Relaxed structures: P42/nmc HfO2(101) on F-43m InSb(110)

4 cells of HfO2(101) on 3 of InSb(110), with [10-1] along [001]; the film is strained by +4.2% and −2.9% in the plane and −0.4% along its normal. The learned potential PET-MAD placed the film on the substrate, for up to three pairs of terminations. DFT then relaxed up to 6 Å on each side of the interface, with the rest of the substrate held and the rest of the film rigid, and the same atoms of each slab alone.

The strained slab of P42/nmc HfO2(101) alone (56 Hf and 112 O atoms), relaxed in r2SCAN+rVV10:
168
Lattice="0 6.5275 0 -13.847 0 0 0 0 33.6" pbc="T T F"
O -10.419 3.568 7.252
O -6.957 3.568 7.254
O -3.495 3.568 7.255
O -0.034 3.568 7.253
O -12.15 6.285 7.281
O -8.689 6.285 7.281
O -5.227 6.283 7.279
O -1.764 6.284 7.28
Hf -10.419 5.528 8.001
Hf -6.958 5.531 8.001
Hf -3.496 5.532 8.001
Hf -0.034 5.53 8.001
Hf -12.15 2.515 8.173
Hf -8.688 2.516 8.173
Hf -5.227 2.518 8.172
Hf -1.765 2.517 8.172
O -10.419 1.412 8.618
O -6.957 1.411 8.616
O -3.496 1.411 8.616
O -0.035 1.411 8.617
O -12.149 4.316 9.027
O -8.688 4.316 9.027
O -5.226 4.318 9.027
O -1.764 4.317 9.027
O -10.419 5.856 10.088
O -6.958 5.856 10.089
O -3.495 5.856 10.089
O -0.033 5.856 10.088
O -12.151 2.141 10.325
O -8.688 2.141 10.325
O -5.227 2.142 10.325
O -1.766 2.141 10.325
Hf -10.419 1.211 10.889
Hf -6.957 1.211 10.889
Hf -3.496 1.211 10.889
Hf -0.035 1.211 10.889
Hf -12.15 4.648 11.049
Hf -8.689 4.648 11.049
Hf -5.227 4.648 11.049
Hf -1.765 4.648 11.049
O -10.419 3.706 11.558
O -6.957 3.707 11.559
O -3.496 3.707 11.559
O -0.034 3.707 11.559
O -12.15 0.01 11.858
O -8.689 0.01 11.858
O -5.227 0.01 11.858
O -1.765 0.01 11.858
O -10.421 1.571 12.982
O -6.959 1.571 12.982
O -3.497 1.571 12.982
O -0.035 1.571 12.982
O -12.15 4.352 13.302
O -8.688 4.352 13.302
O -5.226 4.352 13.302
O -1.765 4.352 13.302
Hf -10.419 3.435 13.841
Hf -6.957 3.435 13.841
Hf -3.495 3.435 13.841
Hf -0.034 3.435 13.841
Hf -12.149 0.281 13.918
Hf -8.688 0.281 13.918
Hf -5.226 0.281 13.918
Hf -1.764 0.281 13.918
O -10.419 5.893 14.46
O -6.957 5.893 14.46
O -3.495 5.893 14.46
O -0.034 5.893 14.46
O -12.151 2.146 14.778
O -8.689 2.146 14.778
O -5.228 2.146 14.778
O -1.766 2.146 14.778
O -10.421 3.683 15.902
O -6.959 3.683 15.902
O -3.497 3.683 15.902
O -0.035 3.683 15.902
O -12.15 6.465 16.222
O -8.688 6.465 16.222
O -5.226 6.465 16.222
O -1.765 6.465 16.222
Hf -12.149 2.393 16.839
Hf -8.688 2.393 16.839
Hf -5.226 2.393 16.839
Hf -1.764 2.393 16.839
Hf -10.419 5.548 16.762
Hf -6.957 5.548 16.762
Hf -3.495 5.548 16.762
Hf -0.034 5.548 16.762
O -10.419 1.478 17.38
O -6.957 1.478 17.38
O -3.495 1.478 17.38
O -0.034 1.478 17.38
O -12.151 4.259 17.698
O -8.689 4.259 17.698
O -5.228 4.259 17.698
O -1.766 4.259 17.698
O -10.421 5.796 18.822
O -6.959 5.796 18.822
O -3.497 5.796 18.822
O -0.035 5.796 18.822
O -12.15 2.05 19.142
O -8.688 2.05 19.142
O -5.226 2.05 19.142
O -1.765 2.05 19.142
Hf -10.419 1.133 19.682
Hf -6.957 1.133 19.682
Hf -3.495 1.133 19.682
Hf -0.034 1.133 19.682
Hf -12.149 4.506 19.759
Hf -8.688 4.506 19.759
Hf -5.226 4.506 19.759
Hf -1.764 4.506 19.759
O -10.419 3.591 20.3
O -6.957 3.591 20.3
O -3.495 3.591 20.3
O -0.034 3.591 20.3
O -12.151 6.372 20.619
O -8.689 6.372 20.619
O -5.228 6.372 20.619
O -1.766 6.372 20.619
O -10.419 1.405 21.741
O -6.957 1.405 21.741
O -3.496 1.405 21.741
O -0.034 1.405 21.741
O -12.15 4.228 22.04
O -8.688 4.228 22.04
O -5.227 4.228 22.04
O -1.765 4.228 22.04
Hf -10.42 3.29 22.552
Hf -6.958 3.29 22.552
Hf -3.496 3.29 22.552
Hf -0.034 3.29 22.552
Hf -12.15 0.204 22.715
Hf -8.689 0.204 22.715
Hf -5.227 0.204 22.715
Hf -1.765 0.204 22.715
O -10.419 5.804 23.275
O -6.958 5.804 23.275
O -3.496 5.804 23.275
O -0.034 5.804 23.275
O -12.149 2.08 23.521
O -8.687 2.08 23.521
O -5.225 2.08 23.521
O -1.763 2.08 23.521
O -10.417 3.626 24.572
O -6.955 3.626 24.572
O -3.494 3.626 24.572
O -0.032 3.626 24.572
O -12.149 6.516 24.993
O -8.687 6.516 24.993
O -5.226 6.516 24.993
O -1.764 6.516 24.993
Hf -10.419 5.414 25.433
Hf -6.957 5.414 25.433
Hf -3.496 5.414 25.433
Hf -0.034 5.414 25.433
Hf -12.149 2.406 25.609
Hf -8.688 2.406 25.609
Hf -5.226 2.406 25.609
Hf -1.764 2.406 25.609
O -10.417 1.653 26.331
O -6.956 1.653 26.331
O -3.494 1.653 26.331
O -0.032 1.653 26.331
O -12.148 4.368 26.361
O -8.686 4.368 26.361
O -5.225 4.368 26.361
O -1.763 4.368 26.361
